Relaxed crystal structures

Eu2TiTaO6 (P4/mmm), relaxed in r2SCAN:
{"group": "P4/mmm", "cell": {"a": 5.608, "c": 3.979}, "sites": [["Eu", "2e", 0, 0.5, 0.5], ["Ti", "1a", 0, 0, 0], ["Ta", "1c", 0.5, 0.5, 0], ["O", "1b", 0, 0, 0.5], ["O", "1d", 0.5, 0.5, 0.5], ["O", "4j", 0.2501, 0.2501, 0]]}

Ra2PaTiO6 (Fm-3m), relaxed in r2SCAN:
{"group": "Fm-3m", "cell": {"a": 8.554}, "sites": [["Ra", "8c", 0.25, 0.25, 0.25], ["Ti", "4a", 0, 0, 0], ["Pa", "4b", 0.5, 0.5, 0.5], ["O", "24e", 0.2438, 0, 0]]}

Ac2HfTiO6 (P21/c), relaxed in r2SCAN:
{"group": "P2_1/n", "cell": {"a": 5.781, "b": 5.885, "c": 8.271, "beta": 89.42}, "sites": [["Ac", "4e", 0.9917, 0.0451, 0.2494], ["Ti", "2c", 0, 0.5, 0], ["Hf", "2b", 0.5, 0, 0], ["O", "4e", 0.0762, 0.4808, 0.2539], ["O", "4e", 0.7013, 0.2874, 0.0389], ["O", "4e", 0.709, 0.2954, 0.4613]]}

Ra2TiTaO6 (Fm-3m), relaxed in r2SCAN:
{"group": "Fm-3m", "cell": {"a": 8.22}, "sites": [["Ra", "8c", 0.25, 0.25, 0.25], ["Ti", "4a", 0, 0, 0], ["Ta", "4b", 0.5, 0.5, 0.5], ["O", "24e", 0.2533, 0, 0]]}

Ra2TiTaO6 (Fm-3m), relaxed in HSE06:
{"group": "Fm-3m", "cell": {"a": 8.246}, "sites": [["Ra", "8c", 0.25, 0.25, 0.25], ["Ti", "4a", 0, 0, 0], ["Ta", "4b", 0.5, 0.5, 0.5], ["O", "24e", 0.256, 0, 0]]}

CaTiSi2O6 (C2/c), relaxed in r2SCAN:
{"group": "C2/c", "cell": {"a": 10.055, "b": 8.969, "c": 5.179, "beta": 102.72}, "sites": [["Ca", "4e", 0, 0.3003, 0.25], ["Ti", "4e", 0, 0.9157, 0.25], ["Si", "8f", 0.291, 0.0947, 0.2347], ["O", "8f", 0.1277, 0.0941, 0.1617], ["O", "8f", 0.3665, 0.2477, 0.3264], ["O", "8f", 0.3512, 0.0235, 0.9855]]}

Ac2ZrTiO6 (P21/c), relaxed in r2SCAN:
{"group": "P2_1/n", "cell": {"a": 5.784, "b": 5.887, "c": 8.291, "beta": 89.45}, "sites": [["Ac", "4e", 0.9921, 0.0454, 0.2494], ["Ti", "2c", 0, 0.5, 0], ["Zr", "2b", 0.5, 0, 0], ["O", "4e", 0.0751, 0.4811, 0.2513], ["O", "4e", 0.7031, 0.2906, 0.0384], ["O", "4e", 0.7051, 0.294, 0.4614]]}
